Relaxed structures: amorphous SiO2/HfO2 with an oxide layer of 50% Ac and 50% Al

Each slab has the added oxide between SiO2 below and HfO2 above. Learned potentials melted, quenched and relaxed it. DFT then relaxed only its middle, for up to 12 steps.

A slab (Ac4Al4Hf24O108Si24), relaxed in r2SCAN:
164
Lattice="10.5 0 0 0 10.5 0 0 0 29" pbc="T T F"
O 1.267 0.123 5.132
O 0.49 7.967 5.237
O 6.557 0.323 5.327
O 2.345 2.781 5.304
O 3.813 0.568 5.444
O 9.202 10.196 5.373
O 9.549 5.747 5.625
O 5.148 8.707 5.733
Si 0.176 9.542 5.705
Si 2.338 1.19 5.762
O 1.743 5.409 5.79
O 7.135 4.186 5.95
O 4.388 4.452 6.018
Si 0.481 6.482 6.023
O 7.004 6.656 6.046
Si 5.132 10.328 5.99
Si 2.765 4.144 6.16
Si 8.097 5.47 6.326
Si 7.849 10.387 6.258
Si 6.256 7.944 6.665
Si 5.749 4.013 6.841
O 7.51 8.94 6.929
O 1.971 1.234 7.345
O 0.181 9.492 7.319
O 5.652 2.505 7.395
O 7.8 0.941 7.519
O 5.297 0.058 7.615
O 0.517 6.892 7.597
O 2.685 3.723 7.73
O 8.501 5.274 7.901
O 5.387 7.601 7.995
Si 6.307 1.23 8.167
O 5.978 4.854 8.231
Si 0.326 8.301 8.387
Si 2.272 2.344 8.475
Si 7.417 5.008 9.066
O 1.644 9.019 9.131
O 3.054 1.135 9.388
O 9.707 8.246 9.547
Si 5.372 8.326 9.461
O 1.202 2.833 9.62
O 6.682 9.275 9.574
O 4.092 9.24 9.654
O 6.396 1.316 9.771
O 7.542 6.406 9.838
Si 2.731 10.055 9.79
O 7.399 3.814 10.104
Si 6.998 0.004 10.568
O 8.611 10.43 10.726
O 5.484 7.389 10.793
O 1.799 4.989 10.961
Si 9.235 8.93 10.957
Si 1.58 3.377 11.111
Si 7.005 6.903 11.283
O 2.349 10.092 11.394
Ac 5.535 3.979 11.541
O 1.923 7.46 11.526
O 3.046 2.8 11.574
O 8.093 8.043 11.701
O 10.466 9.122 11.976
O 6.265 10.466 11.972
Si 2.031 6.017 12.191
Si 1.55 8.899 12.167
O 6.783 5.738 12.325
O 0.623 3.116 12.394
O 3.561 5.757 12.791
Al 3.121 2.234 13.245
O 4.898 2.071 13.304
Al 5.615 0.477 13.431
O 1.002 5.717 13.438
O 2 8.793 13.715
Al 0.906 3.993 13.908
O 2.217 1.06 14.101
O 2.738 3.728 14.155
Si 3.729 5.094 14.303
O 5.229 4.504 14.398
O 4.605 9.908 14.447
Al 2.843 10.039 14.608
O 6.656 0.916 14.801
O 7.1 8.456 14.938
O 9.91 9.081 15.003
Hf 5.97 2.824 15.331
O 0.384 3.354 15.403
O 3.085 5.882 15.514
Si 8.554 8.599 15.692
Ac 10.25 1.114 15.8
Ac 1.096 7.38 15.931
Hf 6.07 9.748 15.949
O 2.375 9.712 16.231
O 7.617 3.181 16.279
O 4.514 2.361 16.424
O 8.831 7.243 16.526
O 8.109 9.992 16.562
Ac 2.629 3.599 17.282
O 5.882 8.981 17.761
O 1.34 1.358 17.863
O 9.185 1.556 17.997
O 9.232 4.952 18.022
O 1.428 5.811 18.048
O 0.615 8.815 18.002
O 6.646 5.047 18.149
O 6.553 1.502 18.166
Hf 7.905 3.331 18.294
O 3.806 5.512 18.254
Hf 2.279 10.017 18.253
Hf 8.043 6.592 18.357
O 3.186 8.118 18.4
Hf 7.875 10.463 18.624
O 8.426 8.564 18.751
Si 2.765 6.612 19
O 4.175 3.213 19.314
O 4.031 10.477 19.259
Hf 0.107 1.672 19.598
Hf 0.1 5.034 19.582
Hf 5.235 5.034 19.608
Hf 5.059 8.526 19.612
Hf 5.234 1.607 19.662
O 9.372 3.289 19.826
Hf 10.203 8.628 19.752
O 1.385 3.372 19.948
O 9.409 6.676 19.884
O 6.534 6.945 19.885
O 9.338 0.013 20.005
O 6.636 3.308 20.077
O 1.498 6.834 20.132
O 6.492 10.244 20.132
O 1.348 10.287 20.08
O 4.029 6.774 20.201
O 0.238 1.581 21.738
O 5.484 1.586 21.744
O 0.229 5.085 21.742
O 5.481 5.08 21.729
O 0.231 8.575 21.744
O 5.484 8.576 21.737
O 2.762 1.579 21.937
O 8.011 1.583 21.932
O 2.755 5.08 21.93
O 8.009 5.083 21.941
O 2.759 8.578 21.932
O 8.01 8.584 21.945
Hf 1.646 3.33 22.221
Hf 6.895 3.333 22.222
Hf 1.641 6.83 22.226
Hf 6.897 6.832 22.222
Hf 1.647 10.329 22.223
Hf 6.898 10.333 22.227
Hf 4.23 1.58 23.326
Hf 9.482 1.582 23.321
Hf 4.232 5.079 23.314
Hf 9.48 5.082 23.329
Hf 4.23 8.577 23.319
Hf 9.482 8.581 23.331
O 0.275 3.333 23.694
O 3.084 3.331 23.747
O 5.524 3.337 23.694
O 0.274 6.832 23.704
O 3.083 6.83 23.746
O 5.523 6.826 23.69
O 0.275 10.332 23.694
O 5.524 10.329 23.695
O 8.333 3.33 23.751
O 8.332 6.833 23.756
O 3.084 10.328 23.75
O 8.335 10.338 23.755

A slab (Ac4Al4Hf24O108Si24), relaxed in r2SCAN:
164
Lattice="10.5 0 0 0 10.5 0 0 0 29" pbc="T T F"
O 7.506 3.908 5.083
O 5.923 6.235 5.273
O 10.264 2.8 5.36
Si 6.281 4.722 5.844
Si 8.931 3.667 5.869
O 4.933 3.802 5.916
O 3.517 6.931 5.902
O 5.306 8.948 5.915
O 1.143 0.468 5.991
O 2.437 2.69 5.997
Si 5.055 7.336 6.138
O 4.754 1.205 6.208
O 9.44 5.187 6.179
Si 0.943 2.064 6.276
O 1.452 8.335 6.397
Si 3.985 2.627 6.545
O 1.377 5.684 6.722
Si 2.263 7.018 6.905
Si 4.836 10.209 6.873
Si 1.723 9.815 6.975
O 8.547 2.899 7.252
O 6.855 5.044 7.333
O 3.308 9.922 7.301
Si 10.419 5.594 7.4
O 5.298 7.05 7.726
O 0.447 2.175 7.845
O 3.798 2.827 8.15
O 10.167 6.987 8.177
O 5.816 10.239 8.179
Si 6.586 6.3 8.318
Si 9.658 3 8.43
O 7.691 7.498 8.383
O 1.031 9.946 8.397
O 2.628 7.058 8.485
O 10.247 4.505 8.583
Si 9.07 7.632 9.156
O 6.1 2.173 9.329
Si 4.495 2.505 9.543
O 9.385 9.148 9.534
Si 5.756 0.569 9.601
O 6.675 5.56 9.78
Si 0.413 9.639 9.815
O 9.247 2.388 9.875
O 4.181 0.943 9.987
Si 2.344 7.273 10.062
O 1.248 8.434 10.468
O 4.093 3.657 10.554
O 8.885 6.812 10.561
O 3.775 7.891 10.626
O 1.834 5.948 10.735
O 0.303 0.399 10.784
O 6.535 0.034 10.9
Si 7.414 6.26 11.066
Si 9.815 1.603 11.198
O 6.305 7.414 11.365
Si 4.742 7.267 11.715
O 0.292 2.626 11.997
O 8.602 1.03 12.13
Si 3.988 4.182 12.063
O 4.204 5.798 12.099
Si 7.119 0.342 12.421
O 7.836 5.494 12.39
Ac 0.305 5.609 12.504
O 2.508 3.839 12.64
O 5.232 3.627 12.912
O 7.136 9.337 13.086
O 4.663 7.942 13.226
Si 1.384 2.793 13.261
O 6.328 1.184 13.53
O 2.09 1.504 13.815
O 1.894 6.633 13.941
Si 6.085 8.529 14.038
Al 7.856 5.943 14.138
O 0.466 3.64 14.272
Al 3.59 6.698 14.301
Si 5.561 4.071 14.463
O 9.504 6.348 14.494
O 6.799 7.231 14.57
O 7.144 4.431 14.735
O 4.539 5.292 14.759
O 2.151 9.451 14.998
O 5.339 9.479 15.1
Al 2.089 0.664 15.33
O 5.133 2.897 15.445
Hf 5.74 1.038 15.525
O 3.7 7.454 15.846
Ac 0.613 7.793 15.804
Ac 9.268 2.716 15.866
Al 3.626 9.176 16.014
O 3.756 0.569 16.148
O 7.592 0.879 16.159
O 0.612 0.966 16.222
Ac 4.103 5.496 17.467
O 2.8 9.278 17.673
O 6.239 4.242 17.833
O 9.326 4.299 17.849
O 1.791 6.865 17.79
O 5.731 1.59 17.918
O 1.919 4.178 17.874
O 5.78 9.633 17.927
O 9.33 9.627 17.855
O 9.386 6.841 17.969
O 6.131 6.9 17.975
O 9.285 1.676 18.059
Hf 7.545 0.283 18.246
Hf 0.468 0.456 18.273
O 2.314 1.411 18.284
Hf 7.615 5.59 18.427
Hf 4.087 0.341 18.452
Hf 0.486 5.457 18.519
Hf 2.409 8.122 19.446
Hf 2.333 2.999 19.538
Hf 5.838 3.012 19.463
O 4.079 4.018 19.465
Hf 5.81 8.2 19.483
Hf 9.364 8.257 19.483
O 0.705 9.337 19.5
Hf 9.275 2.984 19.64
O 7.597 9.329 19.687
O 4.034 6.866 19.801
O 7.541 1.573 19.912
O 7.619 4.166 19.909
O 4.062 9.387 19.854
O 0.442 1.577 19.991
O 4.157 1.609 20.039
O 0.502 4.104 19.984
O 0.575 6.843 20.03
O 7.655 6.85 20.018
O 2.323 7.993 21.645
O 5.821 7.997 21.644
O 9.327 7.994 21.648
O 2.325 2.746 21.661
O 5.825 2.75 21.661
O 9.326 2.745 21.662
O 2.324 5.464 21.845
O 5.826 5.468 21.848
O 9.328 5.464 21.843
O 2.324 0.219 21.852
O 5.826 0.222 21.855
O 9.324 0.218 21.852
Hf 0.575 1.333 22.143
Hf 4.075 1.333 22.143
Hf 7.576 1.334 22.145
Hf 0.577 6.581 22.127
Hf 4.074 6.58 22.126
Hf 7.578 6.58 22.124
Hf 2.325 3.996 23.243
Hf 5.826 3.998 23.242
Hf 9.327 3.998 23.242
Hf 2.324 9.239 23.234
Hf 5.824 9.24 23.234
Hf 9.324 9.242 23.235
O 0.578 2.699 23.619
O 4.076 2.698 23.618
O 7.576 2.701 23.62
O 0.578 7.944 23.603
O 4.073 7.943 23.602
O 7.573 7.946 23.598
O 0.575 5.143 23.661
O 4.074 5.141 23.659
O 7.578 5.143 23.657
O 0.573 10.386 23.665
O 4.073 10.384 23.663
O 7.575 10.386 23.667

A slab (Ac4Al4Hf24O108Si24), relaxed in r2SCAN:
164
Lattice="10.5 0 0 0 10.5 0 0 0 29" pbc="T T F"
O 0.204 5.249 5.237
O 2.096 7.242 5.37
O 9.776 2.42 5.492
O 7.091 1.838 5.637
O 10 7.893 5.593
O 7.37 8.236 5.575
O 4.869 7.239 5.706
O 8.949 10.359 5.701
Si 0.604 6.722 5.858
Si 8.625 1.405 6.124
Si 10.411 3.842 6.074
O 4.255 3.054 6.242
Si 3.409 7.758 6.215
Si 8.78 8.806 6.174
O 3.461 9.398 6.239
Si 6.324 7.329 6.428
Si 5.748 2.313 6.525
O 7.015 5.874 6.617
O 1.421 3.504 6.657
O 5.224 0.851 7.046
O 9.135 4.276 6.987
O 2.651 1.291 7.233
Si 2.862 2.906 7.163
Si 3.783 0.12 7.271
O 6.499 3.457 7.397
Si 7.624 4.631 7.441
O 0.657 6.54 7.475
O 3.221 7.095 7.693
O 8.755 1.414 7.767
O 8.639 8.682 7.822
O 6.136 8.044 7.891
Si 1.826 6.92 8.516
O 3.176 3.6 8.622
O 3.758 9.966 8.732
Si 7.291 8.768 8.782
O 7.843 4.937 9.005
O 7.026 10.352 9.029
Si 8.105 1.05 9.195
O 1.746 8.319 9.376
O 2.029 5.779 9.629
O 7.326 2.341 9.731
Si 2.265 4.19 9.834
O 0.772 3.539 9.97
Si 2.934 9.3 9.975
O 7.603 7.926 10.129
Si 7.58 3.865 10.177
O 9.26 0.668 10.275
O 4.13 8.549 10.779
O 6.265 4.26 10.973
O 8.898 3.949 11.081
O 2.201 10.242 11.092
O 3.018 3.856 11.2
Si 10.462 3.684 11.393
Si 7.458 7.781 11.74
Si 9.56 0.89 11.849
O 10.464 2.223 12.145
O 6.385 8.924 12.17
O 6.902 6.359 12.269
Si 4.756 8.783 12.257
O 0.537 4.723 12.444
Si 6.176 4.937 12.423
O 10.488 10.205 12.448
O 4.773 2.467 12.572
Si 3.734 3.711 12.63
O 8.767 8.066 12.617
O 8.203 1.068 12.709
Si 1.642 10.204 12.662
O 4.639 5.049 12.858
O 4.302 10.14 13.046
Ac 0.336 6.948 13.309
O 4.301 7.625 13.253
O 7.008 3.975 13.47
O 1.95 8.841 13.483
O 2.064 0.944 13.597
Al 7.247 2.167 13.749
O 2.802 3.364 13.895
Hf 4.086 1.404 14.13
O 6.224 0.981 14.532
Ac 7.992 9.613 14.591
O 9.311 5.272 14.757
Hf 3.783 8.794 14.795
Ac 0.437 2.732 14.886
O 8.374 2.681 15.013
Al 7.826 4.376 15.15
O 5.752 8.501 15.273
O 10.07 0.307 15.482
O 6.07 5.36 15.456
O 0.047 7.543 15.509
O 4.874 2.875 15.556
O 3.898 0.138 15.768
Si 4.891 4.373 16.14
Al 6.268 7.057 16.073
O 3.511 5.166 16.18
O 7.967 7.567 16.248
O 3.14 7.83 16.359
Hf 9.621 6.202 16.548
O 8.024 4.723 16.907
O 0.563 4.834 17.166
O 7.828 10.289 17.221
Ac 5.649 1.143 17.263
Hf 10.079 0.28 17.384
O 0.041 2.17 17.481
O 5.394 4.055 17.692
Hf 2.392 5.606 17.746
Al 2.429 8.717 17.656
O 5.972 7.26 17.777
O 1.614 10.298 17.762
O 1.338 7.375 18.011
Hf 7.78 8.473 18.227
O 2.571 3.763 18.544
O 8.921 6.707 18.598
O 9.62 9.153 18.694
Hf 7.389 4.398 18.79
O 3.728 9.017 18.878
Hf 0.463 3.535 19.047
O 3.958 1.638 19.109
O 3.802 5.836 19.223
O 9.047 3.633 19.292
O 6.331 2.757 19.514
Hf 4.412 3.67 19.518
Hf 4.986 7.451 19.496
Hf 2.508 0.316 19.573
Hf 0.09 7.478 19.557
O 0.924 5.552 19.842
O 6.578 8.799 19.817
O 1.275 1.867 19.956
O 6.325 5.637 19.97
O 1.352 9.068 20.064
O 5.09 0.315 21.598
O 10.341 0.316 21.597
O 5.09 3.815 21.599
O 10.341 3.814 21.594
O 5.09 7.314 21.596
O 10.34 7.321 21.596
O 2.369 0.319 21.791
O 7.619 0.313 21.796
O 2.369 3.818 21.793
O 7.617 3.812 21.793
O 2.368 7.32 21.788
O 7.618 7.316 21.794
Hf 1.255 2.068 22.079
Hf 6.503 2.062 22.083
Hf 1.254 5.57 22.076
Hf 6.504 5.564 22.081
Hf 1.252 9.069 22.077
Hf 6.504 9.065 22.082
Hf 3.838 0.316 23.183
Hf 9.091 0.314 23.184
Hf 3.84 3.817 23.184
Hf 9.091 3.813 23.18
Hf 3.838 7.318 23.18
Hf 9.091 7.317 23.182
O 10.387 5.569 23.55
O 2.693 2.069 23.608
O 5.135 2.065 23.556
O 7.944 2.065 23.61
O 10.386 2.068 23.552
O 2.694 5.57 23.603
O 5.137 5.569 23.556
O 7.946 5.564 23.605
O 2.688 9.069 23.607
O 5.129 9.065 23.55
O 7.939 9.065 23.615
O 10.382 9.069 23.552

A slab (Ac4Al4Hf24O108Si24), relaxed in r2SCAN:
164
Lattice="10.5 0 0 0 10.5 0 0 0 29" pbc="T T F"
O 5.003 0.852 5.143
O 7.592 0.254 5.153
O 8.409 8.034 5.158
O 2.281 0.068 5.429
O 10.147 10.115 5.379
O 7.334 5.437 5.53
O 4.732 4.597 5.593
O 6.743 2.852 5.698
Si 8.635 9.6 5.68
Si 6.46 1.243 5.813
Si 3.574 0.929 5.941
O 3.147 2.494 5.896
O 2.041 4.934 5.866
O 9.927 5.965 5.963
Si 8.407 6.592 5.988
Si 6.264 4.363 6.148
Si 3.355 4.049 6.281
Si 0.918 10.482 6.327
Si 0.693 5.272 6.734
O 0.814 1.424 7.05
O 8.428 9.501 7.289
O 3.861 0.274 7.417
O 6.341 0.931 7.405
O 0.218 3.897 7.399
O 7.872 6.981 7.48
O 0.94 9.397 7.531
O 5.873 8.886 7.596
O 6.105 4.55 7.78
O 3.555 4.084 7.907
O 1.153 6.205 7.962
Si 7.405 8.448 7.985
Si 0.314 2.493 8.14
Si 5.293 10.36 8.058
O 9.287 2.164 8.533
Si 4.897 4.13 8.82
O 5.303 2.568 9.037
Si 0.485 9.225 9.064
O 10.194 7.836 9.28
Si 0.447 6.407 9.43
O 9.974 10.405 9.432
O 1.133 2.629 9.549
O 7.535 8.583 9.565
O 5.279 0.122 9.664
Si 9.083 1.178 9.78
O 9.82 5.351 9.975
O 7.542 1.141 10.127
Si 5.96 1.548 10.08
O 1.757 9.182 10.073
O 4.819 4.726 10.316
O 1.685 6.574 10.473
O 7.3 4.529 10.748
O 4.014 8.014 10.809
Si 2.401 7.955 10.957
Si 8.623 5.388 11.127
Si 7.809 8.432 11.146
O 9.876 1.662 11.229
Si 0.957 2.412 11.155
O 8.313 6.928 11.447
O 5.76 2.387 11.461
Si 5.865 4.109 11.466
O 2.028 1.388 11.698
O 8.835 9.522 11.71
O 6.416 8.681 11.891
O 0.936 3.738 12.089
Si 4.838 8.602 12.127
O 9.104 4.673 12.485
O 2.075 8.233 12.53
O 4.297 10.108 12.466
Al 9.395 0.38 12.566
O 5.609 4.354 12.989
Hf 2.447 0.047 13.112
Si 10.422 4.252 13.296
O 4.545 7.656 13.378
O 0.337 0.021 13.476
O 8.26 1.202 13.61
Al 2.949 7.609 14.066
Ac 5.563 2.175 14.193
O 10.213 2.929 14.228
O 0.337 5.431 14.314
O 3.136 1.092 14.583
Si 8.96 2.061 14.843
O 2.201 9.112 14.819
O 2.947 6.292 15.192
O 9.628 8.155 15.295
O 7.812 3.014 15.387
O 8.105 5.898 15.356
Al 9.768 6.389 15.43
Hf 0.242 9.754 15.395
O 9.621 0.952 15.829
O 4.491 8.424 16.058
O 5.467 3.454 16.181
O 5.223 0.712 16.32
Hf 3.473 10.125 16.326
Al 4.113 6.736 16.446
Ac 7.121 8.218 16.403
Hf 7.125 4.665 16.608
Ac 1.733 4.434 16.729
O 5.748 6.159 16.715
O 1.237 10.355 16.945
O 10.466 6.085 17.01
Hf 5.338 2.143 17.78
O 3.272 6.09 17.834
O 8.883 2.581 17.927
O 8.841 9.836 17.872
O 3.511 2.664 18.03
O 8.021 6.091 17.996
Hf 10.189 1.031 18.123
O 0.991 2.584 18.056
O 3.491 9.8 18.188
O 6.458 3.817 18.549
O 6.444 8.535 18.656
Hf 9.804 6.292 19.024
O 6.564 1.132 19.089
O 0.905 5.053 19.204
O 1.057 7.762 19.373
Hf 7.743 9.75 19.524
O 1.044 0.611 19.607
Hf 2.328 2.404 19.638
Hf 7.91 2.757 19.587
Ac 6.219 6.299 19.626
Hf 2.466 6.195 19.678
Hf 2.272 9.492 19.664
O 8.965 0.977 20.07
O 8.79 4.585 20.114
O 8.742 7.88 20.083
O 3.505 0.92 20.201
O 3.467 4.421 20.17
O 3.645 7.858 20.181
O 2.327 2.683 21.772
O 7.576 2.686 21.783
O 2.324 6.187 21.776
O 7.572 6.189 21.789
O 2.323 9.678 21.772
O 7.57 9.682 21.785
O 4.856 2.682 21.973
O 10.103 2.684 21.977
O 4.854 6.182 21.97
O 10.101 6.184 21.977
O 4.852 9.68 21.979
O 10.099 9.679 21.981
Hf 3.742 0.931 22.256
Hf 8.991 0.932 22.267
Hf 3.74 4.431 22.255
Hf 8.988 4.433 22.27
Hf 3.737 7.93 22.258
Hf 8.985 7.932 22.272
Hf 1.081 2.68 23.361
Hf 6.325 2.681 23.367
Hf 1.075 6.181 23.363
Hf 6.32 6.181 23.37
Hf 1.079 9.678 23.362
Hf 6.324 9.68 23.37
O 2.374 0.928 23.726
O 7.621 0.933 23.738
O 2.374 4.427 23.729
O 7.62 4.429 23.744
O 2.374 7.933 23.736
O 7.62 7.936 23.75
O 5.178 0.932 23.789
O 10.434 0.932 23.79
O 5.177 4.434 23.787
O 10.433 4.434 23.791
O 5.177 7.928 23.789
O 10.431 7.929 23.794

A slab (Ac4Al4Hf24O108Si24), relaxed in r2SCAN:
164
Lattice="10.5 0 0 0 10.5 0 0 0 29" pbc="T T F"
O 1.678 7.81 5.151
O 2.26 10.498 5.383
O 1.025 2.388 5.593
O 1.518 5.007 5.648
O 9.948 6.637 5.616
O 4.038 8.484 5.803
O 7.526 5.428 5.922
Si 1.042 6.544 5.932
Si 2.509 8.99 5.909
O 3.497 2.172 6.248
Si 2.102 1.363 6.258
O 5.747 3.474 6.323
O 9.637 4.157 6.341
O 5.216 6.1 6.283
O 5.687 0.768 6.408
Si 0.705 3.779 6.368
Si 9.001 5.64 6.47
Si 6.244 4.941 6.769
Si 4.938 7.596 6.811
Si 4.978 2.168 6.863
O 6.199 8.6 7.083
O 1.365 6.654 7.531
O 2.074 9.091 7.461
Si 6.011 10.142 7.55
O 1.629 1.094 7.807
O 0.963 3.523 7.97
O 8.922 6.267 7.962
O 7.383 0.137 8.217
O 4.189 7.248 8.179
O 9.574 1.588 8.267
O 6.573 4.87 8.376
O 4.911 2.234 8.506
Si 1.471 7.997 8.456
Si 0.591 2.062 8.61
O 4.709 10.22 8.575
O 10.448 8.305 8.883
Si 8.236 1.189 9.085
O 7.415 2.543 9.112
Si 9.208 7.267 9.25
Si 4.139 8.639 9.151
Si 7.103 4.014 9.598
O 7.828 7.981 9.743
O 2.558 8.36 9.712
Si 4.923 2.325 10.15
O 0.957 1.994 10.164
O 5.147 8.208 10.288
O 8.382 4.486 10.379
O 8.624 0.465 10.475
O 5.783 3.856 10.563
O 9.849 6.545 10.561
O 5.821 1.061 10.688
Si 6.643 7.964 10.899
O 3.671 2.555 11.053
O 0.439 4.308 11.154
Si 9.553 5.131 11.297
O 6.635 6.498 11.55
Si 0.725 2.766 11.583
O 0.393 10.142 11.739
Si 9.549 0.461 11.807
O 6.695 9.287 11.855
Si 5.686 0.095 12.043
O 9.752 2.096 12.049
Al 5.527 5.229 12.034
O 4.126 10.18 12.243
Ac 2.187 8.904 12.443
O 4.071 6.055 12.526
O 1.642 2.589 12.842
O 9.089 5.039 12.815
O 8.685 0.095 13.158
O 6.058 1.075 13.267
O 5.849 4.054 13.262
Ac 3.877 2.417 13.514
O 9.431 8.027 13.499
Ac 7.854 2.788 13.658
Si 8.617 9.242 14.105
Al 3.66 6.205 14.174
O 2.154 7.157 14.339
O 7.122 8.89 14.684
Ac 9.991 6.071 14.819
O 3.477 4.712 15.049
O 2.577 9.929 15.123
O 4.531 7.348 15.321
O 9.019 3.944 15.412
O 9.394 9.712 15.479
O 2.324 2.633 15.885
O 4.642 1.154 16.102
O 7.785 1.597 16.137
Hf 6.382 7.736 16.108
Hf 2.726 8.204 16.069
Si 2.565 4.174 16.269
O 7.998 6.658 16.304
O 1.246 5.107 16.491
O 0.717 8.054 16.556
Hf 2.73 0.833 16.703
Si 10.36 9.431 16.692
Al 8.841 2.905 16.768
O 0.76 0.252 16.958
Hf 6.271 0.767 17.041
O 6.302 9.235 17.505
O 5.846 6.205 17.634
O 10.278 2.584 17.663
O 3.334 4.344 17.743
O 3.156 9.524 17.667
O 7.637 3.677 17.839
O 2.929 6.926 17.914
O 9.598 9.502 18.133
Hf 7.773 5.673 18.207
Hf 1.123 5.968 18.387
O 9.705 6.37 18.357
O 2.256 1.76 18.627
Al 4.4 5.968 18.618
O 5.934 1.699 18.7
Hf 0.079 1.046 18.823
O 7.65 7.286 19.458
Hf 2.885 8.7 19.518
O 8.789 1.626 19.582
Hf 2.951 3.374 19.56
O 1.071 7.57 19.623
Hf 6.212 8.758 19.613
Hf 7.296 2.797 19.692
O 4.601 7.435 19.655
Hf 9.492 8.181 19.658
O 1.412 4.595 19.817
O 4.504 4.669 19.916
O 4.565 9.919 20.046
O 1.184 10.132 19.992
O 7.924 4.705 20.052
O 8.038 9.643 20.098
O 2.867 3.423 21.672
O 6.37 3.424 21.673
O 9.87 3.425 21.675
O 2.869 8.674 21.66
O 6.366 8.676 21.661
O 9.87 8.679 21.659
O 2.868 0.7 21.855
O 6.368 0.7 21.859
O 9.868 0.705 21.857
O 2.869 5.947 21.866
O 6.37 5.948 21.864
O 9.869 5.95 21.855
Hf 1.118 10.085 22.142
Hf 4.617 10.084 22.141
Hf 8.119 10.087 22.141
Hf 1.118 4.833 22.155
Hf 4.619 4.834 22.157
Hf 8.12 4.833 22.157
Hf 2.869 7.422 23.247
Hf 6.37 7.423 23.247
Hf 9.87 7.421 23.242
Hf 2.869 2.166 23.251
Hf 6.369 2.166 23.253
Hf 9.869 2.167 23.255
O 1.12 3.459 23.627
O 4.617 3.459 23.626
O 8.118 3.459 23.629
O 1.117 8.712 23.613
O 4.617 8.713 23.614
O 8.115 8.712 23.61
O 1.119 1.017 23.673
O 4.617 1.017 23.671
O 8.118 1.017 23.675
O 1.114 6.272 23.677
O 4.619 6.272 23.68
O 8.123 6.273 23.677

A slab (Ac4Al4Hf24O108Si24), relaxed in r2SCAN:
164
Lattice="10.5 0 0 0 10.5 0 0 0 29" pbc="T T F"
O 5.72 2.302 5.142
O 0.426 2.668 5.077
O 3.056 2.138 5.199
O 8.345 2.953 5.229
O 6.562 4.777 5.707
Si 6.883 3.196 5.837
Si 9.728 3.36 5.937
Si 4.426 1.811 5.99
Si 1.737 2.535 6.033
O 4.343 6.039 6.032
O 10.031 4.957 6.063
O 3.531 8.483 6.11
O 1.696 6.511 6.211
O 4.562 0.267 6.366
Si 3.181 6.99 6.612
O 1.871 3.975 6.801
Si 5.746 5.693 6.756
Si 0.891 5.282 6.903
O 1.403 1.349 7.109
O 6.633 6.939 7.244
Si 4.098 9.515 7.233
O 4.299 2.592 7.413
O 6.863 2.815 7.432
O 9.836 2.84 7.492
O 9.449 0.381 7.967
Si 0.095 1.511 8.064
O 5.412 4.876 8.118
O 5.341 8.984 8.122
Si 5.512 3.273 8.232
O 3.284 7.019 8.246
O 7.892 8.933 8.294
O 0.522 5.616 8.441
Si 6.588 8.017 8.448
O 2.936 9.624 8.384
O 0.986 8.089 9.013
Si 2.587 8.259 9.149
Si 8.624 10.107 9.111
O 0.656 1.55 9.614
Si 0.315 6.743 9.619
O 5.381 2.676 9.715
O 6.307 7.075 9.753
O 7.451 0.466 9.885
O 7.38 4.521 10.214
O 9.32 7.141 10.242
O 9.628 9.686 10.341
Si 6.298 5.64 10.518
O 0.478 3.797 10.604
O 2.952 2.805 10.666
O 4.76 4.983 10.706
O 3.057 8.532 10.654
Si 1.363 2.491 10.771
Si 4.455 3.385 10.84
O 1.141 6.379 10.92
O 5.263 9.899 11.219
Si 9.102 8.428 11.265
Si 6.828 10.304 11.331
Ac 8.544 2.798 11.358
O 7.523 8.815 11.44
Si 4.037 9.005 11.845
Al 0.766 5.011 11.863
O 6.612 6.041 12.128
O 5.13 2.877 12.238
O 0.966 1.941 12.283
O 7.317 0.866 12.406
O 4.445 7.528 12.428
O 9.668 4.663 12.592
O 9.598 8.229 12.793
O 2.079 4.791 12.944
Si 5.369 6.467 13.11
O 3.438 9.822 13.074
Si 5.221 3.53 13.688
O 4.748 5.08 13.669
Si 0.578 2.061 13.894
Ac 8.581 6.166 13.904
O 9.424 2.118 13.953
O 6.71 3.444 14.425
O 6.127 7.13 14.37
O 1.066 0.661 14.553
Al 1.639 4.828 14.568
O 0.414 6.202 14.742
O 4.282 2.781 14.781
O 1.12 3.212 14.885
Ac 9.782 9.659 15.047
Ac 3.27 10.393 15.278
Hf 8.327 2.776 15.603
O 1.574 8.485 15.572
Si 1.225 6.972 15.91
O 8.268 7.719 15.97
O 2.404 5.778 16.052
O 8.948 4.532 16.203
O 5.751 9.543 16.18
Hf 6.368 7.659 16.252
O 8.978 1.09 16.437
Hf 5.108 3.409 16.497
O 5.611 5.415 16.662
O 6.893 2.684 17.188
O 4.381 1.582 17.253
O 0.473 6.84 17.369
O 10.392 9.71 17.675
O 3.681 3.956 17.83
O 3.836 9.421 17.853
Hf 5.483 0.082 18.009
O 0.553 4.285 18.012
Hf 9.345 5.452 18.047
Al 9.102 0.365 18.095
Hf 2.316 5.496 18.245
O 7.492 10.078 18.166
O 6.475 7.334 18.3
O 7.437 4.929 18.451
Al 5.743 5.663 18.457
O 4.128 6.45 18.717
O 9.165 1.893 19.036
O 9.134 7.211 19.161
Hf 0.357 8.502 19.212
O 2.082 1.81 19.305
Hf 7.333 3.106 19.33
Hf 3.825 2.725 19.433
O 1.882 7.104 19.394
Hf 3.617 8.309 19.449
O 5.707 1.751 19.463
Hf 0.456 2.915 19.482
Hf 7.563 8.525 19.472
O 5.541 4.348 19.816
O 2.216 4.305 19.933
O 9.272 4.305 19.878
O 5.565 9.395 19.851
O 2.034 9.53 19.924
O 9.229 9.704 19.928
O 7.389 3.148 21.537
O 0.379 3.151 21.537
O 3.881 3.151 21.534
O 0.379 8.402 21.526
O 3.88 8.403 21.527
O 7.384 8.398 21.529
O 0.379 0.429 21.721
O 3.883 0.429 21.723
O 7.382 0.425 21.718
O 0.377 5.676 21.729
O 3.878 5.675 21.73
O 7.381 5.675 21.73
Hf 2.127 4.561 22.02
Hf 5.63 4.563 22.021
Hf 9.129 4.558 22.024
Hf 2.129 9.814 22.007
Hf 5.631 9.812 22.011
Hf 9.13 9.808 22.007
Hf 0.379 1.893 23.116
Hf 3.882 1.897 23.116
Hf 7.383 1.891 23.116
Hf 0.378 7.15 23.113
Hf 7.38 7.148 23.116
Hf 3.877 7.151 23.113
O 2.13 0.747 23.536
O 5.634 0.747 23.539
O 9.128 0.742 23.537
O 2.131 3.188 23.491
O 5.629 3.189 23.491
O 9.13 3.185 23.499
O 2.127 6.001 23.544
O 5.629 6.003 23.543
O 9.127 5.999 23.546
O 2.126 8.442 23.479
O 5.626 8.443 23.485
O 9.13 8.44 23.485
